Relaxed structures from a DFT study of interstitial H near the interface of amorphous Al2O3 on amorphous InGaZn4O7

They can include metastable forms and reference structures, such as a clean host or a free molecule. Learned potentials proposed many of the starting structures, and made any amorphous part.

A periodic cell (Al52Ga11HIn11O155Zn44, charge +1), relaxed in r2SCAN:
274
Lattice="11 0 0 0 11 0 0 0 25.5228" pbc="T T T"
O 2.191 0.321 0.01
Al 3.632 1.354 0.047
Zn 3.58 4.393 0.051
Zn 0.563 1.328 0.192
O 5.529 3.89 0.171
O 8.57 7.752 0.181
Al 10.694 4.579 0.359
Zn 2.268 6.955 0.365
Zn 10.527 7.901 0.436
Zn 5.099 8.64 0.383
Ga 6.655 0.502 0.52
O 7.015 9.732 0.588
In 7.57 5.818 0.662
O 3.219 8.837 0.796
Zn 8.623 2.317 1.416
O 2.996 5.597 1.448
O 6.018 7.199 1.437
O 3.964 1.877 1.706
O 10.427 1.564 1.825
O 6.88 1.366 2.13
O 7.768 3.991 2.063
O 0.876 7.604 2.099
In 7.746 8.451 2.127
O 10.856 4.473 2.152
In 5.715 3.197 2.267
Zn 4.464 6.525 2.381
Zn 1.358 5.704 2.585
O 8.708 6.608 2.582
Zn 2.372 8.885 2.62
Zn 10.682 10.896 2.758
Ga 3.052 0.957 3.036
O 9.538 9.358 2.968
O 1.663 10.678 3.023
Zn 0.328 2.774 3.169
O 4.878 4.877 3.31
Zn 10.479 7.668 3.514
In 8.948 4.818 3.641
O 3.798 7.905 3.635
O 6.95 9.586 3.661
O 2.154 2.417 3.814
O 4.381 10.987 3.842
Zn 6.297 0.624 3.857
O 5.486 2.515 4.38
O 1.952 5.461 4.455
Zn 5.273 8.946 4.453
In 3.436 3.839 4.638
Ga 8.645 10.017 4.612
O 10.194 3.364 4.714
O 10.284 0.17 4.782
Zn 5.745 5.76 4.812
O 0.941 8.395 4.851
Zn 1.071 10.35 5.043
O 9.963 6.32 5.051
Zn 2.617 7.294 5.09
O 7.566 5.024 5.271
O 7.664 0.442 5.362
O 6.343 7.386 5.582
Zn 4.26 0.507 5.719
In 0.379 4.818 5.751
O 8.91 8.655 5.834
Zn 9.411 1.575 5.904
Ga 8.122 6.862 5.911
O 4.642 4.674 6.068
O 2.391 0.187 6.199
In 6.437 3.248 6.17
O 5.06 9.76 6.214
In 10.763 7.949 6.572
O 1.814 3.541 6.652
O 3.259 7.708 6.861
Zn 6.633 10.816 6.912
O 5.362 1.465 7.049
Zn 1.473 1.629 6.986
O 8.178 2.472 7.14
Zn 5.332 8.16 7.257
O 0.562 6.149 7.438
Zn 2.793 9.582 7.417
O 10.676 1.447 7.6
O 8.712 6.868 7.734
O 0.808 9.3 7.683
Zn 4.682 5.175 7.925
O 6.231 4.064 8.195
Zn 2.275 6.844 8.249
Zn 9.667 2.861 8.528
Ga 1.956 3.81 8.503
O 6.744 9.664 8.458
Zn 4.196 1.156 8.57
O 5.592 6.788 8.569
Zn 0.01 10.786 8.591
Zn 6.938 2.365 8.779
Zn 7.292 5.637 8.831
O 2.53 2.095 8.908
Zn 10.231 5.725 8.935
O 3.839 10.267 8.938
O 3.103 5.114 9.037
In 8.344 8.514 9.087
O 8.778 4.485 9.342
O 0.382 3.982 9.409
O 9.473 10.147 9.684
O 5.604 1.459 9.952
O 2.51 7.52 10.027
O 8.504 2.064 10.052
Zn 5.704 10.28 10.096
O 10.438 7.148 10.247
O 1.147 10.857 10.203
O 7.557 7.119 10.416
Zn 5.599 7.368 10.42
In 2.853 9.564 10.7
Ga 8.557 0.404 10.816
In 1.993 1.604 10.913
Zn 3.417 5.577 10.955
Ga 8.405 3.697 11.093
Ga 1.035 7.256 11.103
O 4.789 8.898 11.288
Ga 5.409 2.509 11.422
O 3.64 3.318 11.438
O 6.582 3.931 11.37
Zn 0.396 4.395 11.353
Zn 10.733 9.934 11.373
O 7.142 10.476 11.407
Zn 8.972 6.967 11.743
O 3.423 0.357 11.807
O 9.599 4.938 11.833
O 4.952 6.189 11.933
O 1.191 8.82 12.036
O 9.849 0.485 12.104
O 1.684 5.748 12.056
O 0.763 2.68 12.171
H 3.323 3.568 12.329
O 9.398 8.695 12.625
Zn 6.439 5.314 12.804
O 8.451 2.636 12.87
Zn 4.755 7.868 13.011
Zn 7.722 9.604 13.022
O 5.594 1.673 13.136
Ga 10.192 2.003 13.129
Al 4.095 0.517 13.404
O 8 6.246 13.597
Zn 0.004 8.612 13.693
Zn 9.664 5.278 13.781
O 3.009 7.515 13.857
Al 2.001 6.041 13.985
Ga 7.144 2.427 14.129
O 6.368 8.349 14.111
Zn 1.576 2.664 14.181
O 2.791 4.386 14.166
O 0.194 6.688 14.165
O 3.199 1.644 14.32
Zn 4.395 3.177 14.294
O 4.234 9.976 14.331
O 0.204 1.23 14.403
O 10.534 3.723 14.385
O 6.217 4.078 14.378
O 7.209 10.682 14.605
O 1.253 9.618 14.833
Al 2.865 8.892 14.939
Al 7.593 7.321 14.973
Al 5.802 9.783 15.27
Al 0.378 10.992 15.555
O 7.826 1.906 15.778
O 9.1 7.806 15.821
O 1.759 5.949 15.887
Al 8.146 0.191 15.986
O 4.339 5.697 16.011
Al 0.144 6.728 15.996
O 9.722 10.409 15.951
Al 10.773 3.783 16.11
Al 2.929 4.481 16.147
Al 5.917 4.801 16.102
O 1.511 3.247 16.247
O 4.63 3.257 16.248
O 6.815 6.399 16.229
O 5.338 0.16 16.572
O 10.107 5.417 16.575
O 3.2 8.38 16.584
O 6.423 8.916 16.704
O 7.412 4.171 17.015
Al 9.752 8.957 16.975
O 0.916 0.536 17.057
O 0.353 8.178 17.057
Al 4.866 1.772 17.172
O 9.87 2.878 17.253
Al 3.574 6.504 17.447
Al 1.633 1.992 17.534
Al 7.983 2.539 17.547
Al 8.59 5.359 17.57
O 7.758 0.033 17.734
Al 6.461 7.466 17.805
Al 1.937 8.642 17.831
O 3.045 4.762 17.925
O 3.295 1.529 17.958
Al 6.109 10.25 17.995
O 6.204 2.33 18.241
O 5.08 6.528 18.445
O 7.827 6.612 18.568
O 2.461 7.205 18.641
O 9.492 9.427 18.671
O 2.23 10.031 18.837
O 1.115 2.945 18.923
O 8.813 1.907 19.111
Al 10.226 3.074 19.116
O 9.206 4.58 19.117
O 5.984 8.815 19.079
O 5.107 0.138 19.332
Al 8.962 0.145 19.252
Al 3.342 0.33 19.263
Al 2.522 4.192 19.486
Al 5.773 3.105 19.748
O 3.966 3.124 20.099
O 6.49 4.698 20.077
O 1.153 5.296 20.081
Al 5.22 5.93 20.107
O 0.743 8.405 20.147
Al 10.015 8.503 20.073
Al 8.211 5.624 20.173
O 10.69 0.249 20.269
Al 2.041 6.963 20.347
Al 1.196 10.138 20.43
O 9.358 6.992 20.486
O 3.589 5.59 20.646
Al 5.051 8.648 20.584
O 7.767 10.805 20.561
O 2.46 0.418 20.799
Al 6.119 0.352 20.88
O 10.559 3.027 20.953
O 3.32 8.345 20.991
O 5.913 2.073 21.17
O 5.873 7.167 21.203
Al 0.591 4.361 21.436
Al 10.758 1.426 21.681
O 9.536 9.189 21.655
O 5.306 9.991 21.67
Al 4.251 2.642 21.854
O 8.389 5.549 22.045
O 2.213 3.755 22.055
O 1.845 6.642 22.154
Al 9.043 7.298 22.209
Al 8.417 10.482 22.236
O 0.965 10.065 22.369
O 9.245 1.128 22.529
Al 3.302 5.342 22.522
Al 2.362 0.318 22.593
O 3.969 1.153 22.781
O 4.728 4.092 22.818
Al 2.983 8.077 22.764
O 6.849 0.321 23.003
O 1.078 1.612 22.952
O 10.808 4.807 22.978
O 7.645 7.944 23.018
Al 5.986 7.225 23.098
O 4.222 6.836 23.174
O 10.448 7.495 23.297
O 7.567 3.379 23.405
Al 8.974 4.575 23.353
Al 10.629 9.313 23.387
Al 5.08 10.57 23.398
O 3.268 9.851 23.506
Al 7.91 1.659 23.558
Al 0.83 6.356 23.671
Al 1.656 3.266 23.785
O 8.978 9.951 23.908
Al 6.053 4.218 24.002
O 2.293 5.095 24.101
O 5.766 8.873 24.104
O 6.545 5.882 24.218
O 1.946 7.87 24.241
Al 7.713 8.894 24.566
O 3.036 2.741 24.764
Al 2.132 9.572 25.029
O 5.06 0.416 25.096
O 0.409 3.161 25.12
O 9.086 4.731 25.137
O 0.308 9.547 25.105
O 8.027 1.475 25.285
O 0.356 6.145 25.442

A periodic cell (Al52Ga11HIn11O155Zn44, charge -1), relaxed in r2SCAN:
274
Lattice="11 0 0 0 11 0 0 0 25.5228" pbc="T T T"
Al 3.624 1.358 0.021
Zn 3.562 4.395 0.062
Zn 0.555 1.338 0.215
O 5.505 3.879 0.15
O 8.563 7.755 0.168
Al 10.681 4.576 0.353
Zn 2.214 6.991 0.421
Zn 5.084 8.635 0.395
Ga 6.633 0.496 0.527
Zn 10.504 7.895 0.479
O 7.006 9.728 0.585
In 7.557 5.804 0.682
O 3.203 8.865 0.791
Zn 8.601 2.3 1.434
O 2.982 5.602 1.438
O 5.992 7.202 1.422
O 3.948 1.865 1.678
O 10.404 1.542 1.801
O 7.731 3.973 2.043
O 6.859 1.357 2.126
O 10.852 4.459 2.133
O 0.88 7.595 2.084
In 7.733 8.436 2.142
In 5.685 3.192 2.287
Zn 4.456 6.51 2.398
O 8.656 6.563 2.526
Zn 1.355 5.666 2.611
Zn 2.38 8.888 2.645
Zn 10.669 10.884 2.759
Ga 3.05 0.961 3.034
O 9.539 9.322 2.974
O 1.659 10.681 2.982
Zn 0.308 2.758 3.174
O 4.854 4.866 3.326
Zn 10.515 7.668 3.538
In 8.921 4.799 3.633
O 3.799 7.906 3.635
O 6.96 9.589 3.671
O 2.14 2.411 3.797
O 4.387 10.974 3.816
Zn 6.312 0.623 3.867
O 5.473 2.491 4.397
O 1.93 5.47 4.476
Zn 5.26 8.971 4.457
Ga 8.658 10.013 4.636
O 10.155 3.335 4.699
In 3.399 3.835 4.701
O 10.29 0.161 4.771
Zn 5.741 5.774 4.813
O 0.971 8.421 4.843
O 9.935 6.359 5.017
Zn 1.097 10.383 5.021
Zn 2.626 7.276 5.104
O 7.556 5.025 5.269
O 7.677 0.45 5.366
O 6.359 7.409 5.569
Zn 4.285 0.572 5.688
In 0.336 4.811 5.774
Zn 9.419 1.61 5.875
Ga 8.141 6.869 5.902
O 8.914 8.691 5.912
O 4.666 4.689 6.081
O 2.42 0.21 6.174
In 6.448 3.268 6.175
O 5.041 9.789 6.222
O 1.862 3.55 6.633
In 10.803 8 6.576
O 3.295 7.708 6.863
Zn 6.636 10.834 6.914
Zn 1.478 1.645 6.96
O 5.388 1.483 7.064
O 8.187 2.48 7.153
Zn 5.349 8.155 7.234
O 0.568 6.189 7.444
Zn 2.869 9.611 7.376
O 10.688 1.444 7.591
O 8.68 6.821 7.736
O 0.888 9.302 7.721
Zn 4.689 5.188 7.934
O 6.231 4.064 8.229
Zn 2.278 6.878 8.253
Zn 9.682 2.883 8.505
Ga 1.97 3.825 8.488
O 6.744 9.689 8.465
Zn 4.205 1.181 8.562
O 5.598 6.804 8.58
Zn 0.033 10.787 8.575
Zn 6.951 2.351 8.769
Zn 7.297 5.639 8.817
O 2.544 2.111 8.915
Zn 10.239 5.735 8.908
O 3.106 5.132 9.046
In 8.348 8.515 9.019
O 3.859 10.291 8.953
O 0.4 3.984 9.415
O 8.79 4.498 9.363
O 9.483 10.138 9.686
O 5.611 1.469 9.964
O 8.528 2.07 10.063
O 2.542 7.522 10.053
Zn 5.71 10.296 10.094
O 1.144 10.867 10.219
O 10.465 7.136 10.261
O 7.569 7.16 10.421
Zn 5.616 7.396 10.42
In 2.856 9.583 10.688
Ga 8.563 0.398 10.798
In 1.993 1.625 10.898
Zn 3.436 5.603 10.941
Ga 8.422 3.71 11.084
Ga 1.059 7.251 11.111
Zn 0.406 4.408 11.342
O 4.792 8.917 11.304
Zn 10.732 9.913 11.345
Ga 5.417 2.521 11.425
O 6.605 3.928 11.41
O 7.131 10.519 11.431
O 3.654 3.335 11.452
Zn 8.993 6.978 11.714
O 3.409 0.373 11.824
O 9.61 4.95 11.85
O 4.965 6.201 11.946
O 1.194 8.82 12.047
O 9.833 0.447 12.123
O 1.699 5.753 12.091
O 0.755 2.683 12.182
H 3.337 3.601 12.337
O 9.397 8.682 12.654
Zn 6.457 5.331 12.803
O 8.477 2.65 12.901
Zn 4.756 7.88 13.002
Zn 7.732 9.617 13.012
Ga 10.197 1.973 13.103
O 5.585 1.692 13.162
Al 4.079 0.539 13.414
O 8.004 6.248 13.625
Zn 0.017 8.624 13.689
Zn 9.678 5.298 13.78
O 3.021 7.529 13.882
Al 2.015 6.054 13.994
Ga 7.15 2.441 14.132
O 6.363 8.36 14.122
Zn 1.56 2.701 14.171
O 2.802 4.401 14.198
O 0.22 6.711 14.206
O 3.179 1.659 14.34
Zn 4.398 3.181 14.288
O 4.232 10 14.345
O 0.179 1.268 14.435
O 10.588 3.782 14.407
O 6.222 4.088 14.392
O 7.215 10.686 14.617
O 1.259 9.646 14.84
Al 2.868 8.916 14.944
Al 7.589 7.334 14.976
Al 5.802 9.792 15.267
Al 0.38 0.013 15.562
O 7.821 1.914 15.794
O 9.07 7.83 15.849
O 1.796 5.97 15.93
Al 8.146 0.201 15.993
O 4.351 5.704 16.026
Al 0.182 6.735 16.023
O 9.727 10.428 15.966
Al 10.79 3.812 16.127
Al 5.925 4.815 16.098
Al 2.951 4.472 16.16
O 6.818 6.412 16.242
O 1.521 3.26 16.27
O 4.623 3.265 16.252
O 5.337 0.176 16.579
O 10.126 5.446 16.615
O 3.198 8.404 16.592
O 6.386 8.925 16.714
O 7.417 4.189 17.016
Al 9.75 8.972 16.978
O 0.917 0.545 17.07
O 0.355 8.2 17.062
Al 4.864 1.782 17.174
O 9.874 2.901 17.256
Al 3.552 6.509 17.44
Al 1.636 2.002 17.546
Al 7.987 2.56 17.544
Al 8.587 5.386 17.573
O 7.755 0.022 17.738
Al 6.446 7.478 17.808
Al 1.938 8.662 17.836
O 3.057 4.76 17.942
O 3.297 1.534 17.968
Al 6.1 10.259 18.001
O 6.206 2.342 18.239
O 5.059 6.553 18.45
O 7.809 6.623 18.581
O 2.441 7.212 18.636
O 9.495 9.433 18.676
O 2.232 10.043 18.847
O 1.112 2.949 18.936
O 8.813 1.911 19.099
Al 10.221 3.085 19.115
O 9.19 4.587 19.119
O 5.987 8.827 19.089
Al 8.956 0.148 19.25
O 5.107 0.15 19.345
Al 3.343 0.341 19.279
Al 2.522 4.201 19.506
Al 5.766 3.106 19.748
O 3.963 3.116 20.102
O 6.476 4.701 20.068
O 1.137 5.309 20.072
Al 5.207 5.932 20.101
O 0.74 8.418 20.149
Al 10.012 8.507 20.075
Al 8.197 5.633 20.176
O 10.685 0.261 20.267
Al 2.031 6.971 20.345
Al 1.188 10.149 20.44
O 9.361 6.993 20.482
O 3.576 5.585 20.635
Al 5.047 8.643 20.584
O 7.765 10.811 20.558
O 2.455 0.419 20.809
Al 6.122 0.353 20.906
O 10.539 3.038 20.947
O 3.317 8.338 20.984
O 5.916 2.08 21.17
O 5.869 7.162 21.197
Al 0.573 4.376 21.43
O 9.526 9.194 21.646
Al 10.747 1.439 21.679
O 5.299 9.983 21.669
Al 4.254 2.639 21.856
O 2.196 3.765 22.029
O 8.372 5.558 22.037
O 1.838 6.648 22.146
Al 9.037 7.305 22.206
Al 8.415 10.485 22.235
O 0.948 10.075 22.375
O 9.234 1.135 22.525
Al 3.29 5.34 22.519
Al 2.35 0.323 22.609
O 3.966 1.149 22.771
O 4.721 4.097 22.801
Al 2.98 8.07 22.765
O 1.071 1.629 22.926
O 6.838 0.325 22.973
O 10.787 4.822 22.961
O 7.637 7.955 23.008
Al 5.983 7.222 23.1
O 4.219 6.829 23.158
O 10.447 7.5 23.279
O 7.551 3.381 23.387
Al 8.954 4.584 23.352
Al 10.622 9.312 23.404
Al 5.069 10.551 23.399
O 3.263 9.838 23.485
Al 7.895 1.663 23.556
Al 0.828 6.361 23.676
Al 1.648 3.274 23.775
O 8.969 9.955 23.902
Al 6.038 4.22 24.002
O 2.275 5.09 24.08
O 5.754 8.867 24.101
O 6.545 5.88 24.203
O 1.949 7.861 24.241
Al 7.707 8.893 24.573
O 3.039 2.75 24.732
Al 2.12 9.57 25.021
O 5.049 0.407 25.075
O 0.403 3.166 25.098
O 9.075 4.729 25.123
O 0.299 9.529 25.106
O 7.997 1.473 25.276
O 2.174 0.338 25.437
O 0.336 6.145 25.429

A periodic cell (Al52Ga11HIn11O155Zn44, charge -1), relaxed in r2SCAN:
274
Lattice="11 0 0 0 11 0 0 0 25.5228" pbc="T T T"
Al 3.615 1.352 0.033
Zn 3.555 4.389 0.061
Zn 0.546 1.329 0.228
O 5.499 3.875 0.156
O 8.557 7.752 0.171
Al 10.67 4.57 0.35
Zn 2.215 6.984 0.418
Zn 5.075 8.628 0.401
Ga 6.629 0.49 0.526
Zn 10.499 7.89 0.474
O 6.998 9.721 0.594
In 7.546 5.796 0.685
O 3.192 8.855 0.794
Zn 8.607 2.286 1.442
O 2.979 5.595 1.441
O 5.987 7.195 1.427
O 3.947 1.855 1.689
O 10.405 1.524 1.823
O 6.862 1.349 2.129
O 7.725 3.954 2.05
O 10.842 4.451 2.131
O 0.871 7.587 2.08
In 7.738 8.429 2.147
In 5.676 3.17 2.292
Zn 4.459 6.489 2.402
O 8.641 6.548 2.521
Zn 1.345 5.66 2.601
Zn 2.361 8.883 2.653
Zn 10.701 10.877 2.814
O 9.542 9.319 2.996
O 1.67 10.671 3.019
Ga 3.055 0.941 3.052
Zn 0.321 2.753 3.174
O 4.855 4.84 3.337
Zn 10.523 7.668 3.546
In 8.929 4.787 3.625
O 3.796 7.892 3.623
O 6.969 9.572 3.686
O 2.153 2.413 3.792
O 4.424 10.947 3.781
Zn 6.359 0.589 3.856
O 5.452 2.444 4.432
Zn 5.223 9.005 4.419
O 1.923 5.461 4.465
O 10.172 3.332 4.699
In 3.39 3.837 4.715
Ga 8.673 9.99 4.662
O 10.305 0.142 4.809
Zn 5.754 5.75 4.817
O 0.978 8.408 4.828
O 9.93 6.345 5.006
Zn 2.62 7.263 5.086
Zn 1.102 10.369 5.167
O 7.563 4.992 5.267
O 7.682 0.416 5.394
O 6.393 7.393 5.529
Zn 4.377 0.654 5.636
In 0.334 4.817 5.778
Zn 9.451 1.6 5.888
Ga 8.167 6.846 5.904
O 8.932 8.671 5.944
O 2.523 0.306 6.13
O 4.677 4.669 6.096
In 6.476 3.251 6.176
O 5.013 9.783 6.22
O 1.883 3.594 6.648
In 10.842 8.028 6.593
O 3.307 7.707 6.833
Zn 6.64 10.759 6.933
Zn 1.53 1.666 6.966
O 5.465 1.454 7.095
O 8.228 2.488 7.146
Zn 5.363 8.084 7.138
Zn 2.987 9.655 7.312
O 0.588 6.217 7.436
O 0.92 9.536 7.481
O 10.734 1.496 7.586
O 8.669 6.77 7.745
Zn 4.669 5.083 7.972
O 6.239 4.014 8.242
Zn 2.351 6.826 8.226
Zn 9.713 2.891 8.512
Ga 1.978 3.835 8.508
O 5.589 6.734 8.503
O 6.746 9.58 8.473
Zn 4.233 1.219 8.562
Zn 0.082 10.854 8.603
Zn 6.996 2.3 8.744
Zn 7.299 5.589 8.813
O 2.567 2.123 8.909
Zn 10.242 5.73 8.891
In 8.405 8.464 9.048
O 3.896 10.316 8.963
O 3.123 5.122 9.148
O 0.408 4.029 9.417
O 8.803 4.471 9.37
O 9.514 10.136 9.664
O 2.405 7.673 9.91
O 5.68 1.434 9.957
O 8.558 2.04 10.079
Zn 5.688 10.316 10.064
O 10.413 7.158 10.229
Zn 5.596 7.552 10.184
O 1.152 10.97 10.266
O 7.492 7.105 10.428
In 2.816 9.605 10.656
Ga 8.531 0.349 10.772
In 2.146 1.696 10.972
Ga 1.051 7.251 11.049
Ga 8.426 3.688 11.083
Zn 3.361 5.087 11.14
O 4.741 8.777 11.279
Zn 10.757 9.95 11.342
Ga 5.404 2.518 11.396
O 6.604 3.951 11.383
Zn 0.365 4.399 11.358
O 7.118 10.415 11.384
O 3.693 3.2 11.541
Zn 8.966 6.976 11.704
O 3.484 0.288 11.811
O 9.576 4.97 11.856
O 1.17 8.807 12.028
O 0.686 2.649 12.142
O 1.664 5.77 12.077
O 9.72 0.356 12.181
O 4.758 5.933 12.431
O 9.379 8.648 12.655
Zn 6.61 5.258 12.831
O 8.476 2.669 12.918
Zn 4.745 7.95 13.02
Zn 7.761 9.633 13.023
Ga 10.168 1.909 13.057
O 5.605 1.659 13.159
H 4.289 5.636 13.234
Al 4.084 0.546 13.414
O 8.022 6.269 13.657
Zn 0.006 8.641 13.674
Zn 9.695 5.326 13.791
O 2.997 7.55 13.893
Al 1.952 6.099 14.035
Ga 7.124 2.405 14.134
Zn 1.519 2.764 14.122
Zn 4.31 3.213 14.091
O 6.347 8.361 14.126
O 2.786 4.488 14.218
O 0.206 6.75 14.247
O 3.114 1.668 14.263
O 4.226 10.002 14.342
O 0.126 1.311 14.447
O 10.671 3.868 14.414
O 6.209 4.06 14.379
O 7.213 10.679 14.619
O 1.24 9.679 14.817
Al 7.574 7.354 15.001
Al 2.843 8.944 14.95
Al 5.789 9.798 15.272
Al 0.364 0.041 15.552
O 7.809 1.908 15.797
O 9.042 7.855 15.878
Al 8.135 0.2 16.001
O 4.353 5.712 16.019
O 1.797 6.009 15.981
O 9.72 10.446 15.973
Al 10.802 3.84 16.138
Al 2.971 4.456 16.146
Al 5.909 4.796 16.072
Al 0.176 6.755 16.065
O 4.578 3.251 16.161
O 6.811 6.403 16.246
O 1.527 3.27 16.267
O 5.325 0.18 16.567
O 10.113 5.468 16.637
O 3.18 8.437 16.594
O 6.357 8.92 16.712
O 7.402 4.188 17
Al 9.74 8.997 16.99
O 0.92 0.551 17.06
Al 4.842 1.8 17.127
O 0.345 8.232 17.074
O 9.868 2.916 17.245
Al 3.517 6.504 17.426
Al 1.632 2.011 17.534
Al 7.976 2.57 17.533
Al 8.556 5.397 17.567
O 7.736 0.009 17.741
Al 6.419 7.476 17.81
Al 1.931 8.678 17.845
O 3.069 4.746 17.938
O 3.293 1.544 17.957
Al 6.078 10.262 18
O 6.175 2.355 18.21
O 5.026 6.566 18.449
O 7.778 6.622 18.591
O 2.42 7.213 18.632
O 9.485 9.442 18.688
O 1.1 2.951 18.929
O 2.223 10.056 18.856
O 8.8 1.91 19.081
Al 10.207 3.091 19.107
O 9.162 4.585 19.114
O 5.973 8.831 19.09
Al 8.941 0.15 19.253
O 5.096 0.153 19.347
Al 3.334 0.361 19.279
Al 2.511 4.199 19.498
Al 5.742 3.101 19.732
O 3.942 3.106 20.104
O 6.451 4.696 20.061
O 1.125 5.306 20.068
Al 5.188 5.933 20.092
Al 10.003 8.508 20.08
Al 8.177 5.633 20.174
O 0.731 8.422 20.152
O 10.674 0.266 20.271
Al 2.019 6.97 20.343
Al 1.179 10.156 20.443
O 9.348 6.992 20.481
O 3.562 5.58 20.634
Al 5.035 8.642 20.584
O 7.755 10.816 20.564
O 2.445 0.43 20.813
Al 6.109 0.351 20.905
O 10.526 3.04 20.942
O 3.305 8.335 20.985
O 5.905 2.08 21.16
O 5.856 7.158 21.195
Al 0.561 4.376 21.429
Al 10.736 1.443 21.68
O 9.515 9.194 21.652
O 5.291 9.98 21.672
Al 4.248 2.634 21.855
O 2.18 3.765 22.035
O 8.357 5.556 22.035
O 1.825 6.644 22.146
Al 9.025 7.301 22.206
Al 8.405 10.487 22.239
O 0.941 10.074 22.376
O 9.226 1.136 22.53
Al 3.277 5.335 22.518
Al 2.341 0.323 22.611
O 3.96 1.146 22.775
O 4.708 4.091 22.805
Al 2.969 8.067 22.765
O 1.061 1.627 22.93
O 6.828 0.326 22.979
O 10.773 4.82 22.962
O 7.626 7.949 23.011
Al 5.971 7.218 23.099
O 4.207 6.826 23.158
O 10.436 7.497 23.28
O 7.54 3.379 23.39
Al 8.941 4.583 23.35
Al 10.612 9.31 23.402
Al 5.06 10.549 23.403
O 3.253 9.837 23.489
Al 7.887 1.662 23.561
Al 0.817 6.357 23.677
Al 1.637 3.267 23.779
O 8.957 9.953 23.905
Al 6.027 4.216 24.005
O 2.266 5.086 24.085
O 5.745 8.863 24.106
O 6.532 5.876 24.206
O 1.939 7.856 24.242
Al 7.697 8.887 24.576
O 3.026 2.742 24.742
Al 2.112 9.565 25.025
O 5.041 0.405 25.081
O 0.39 3.156 25.103
O 9.063 4.726 25.124
O 0.29 9.526 25.104
O 7.993 1.469 25.281
O 0.328 6.139 25.43
O 2.166 0.331 25.452
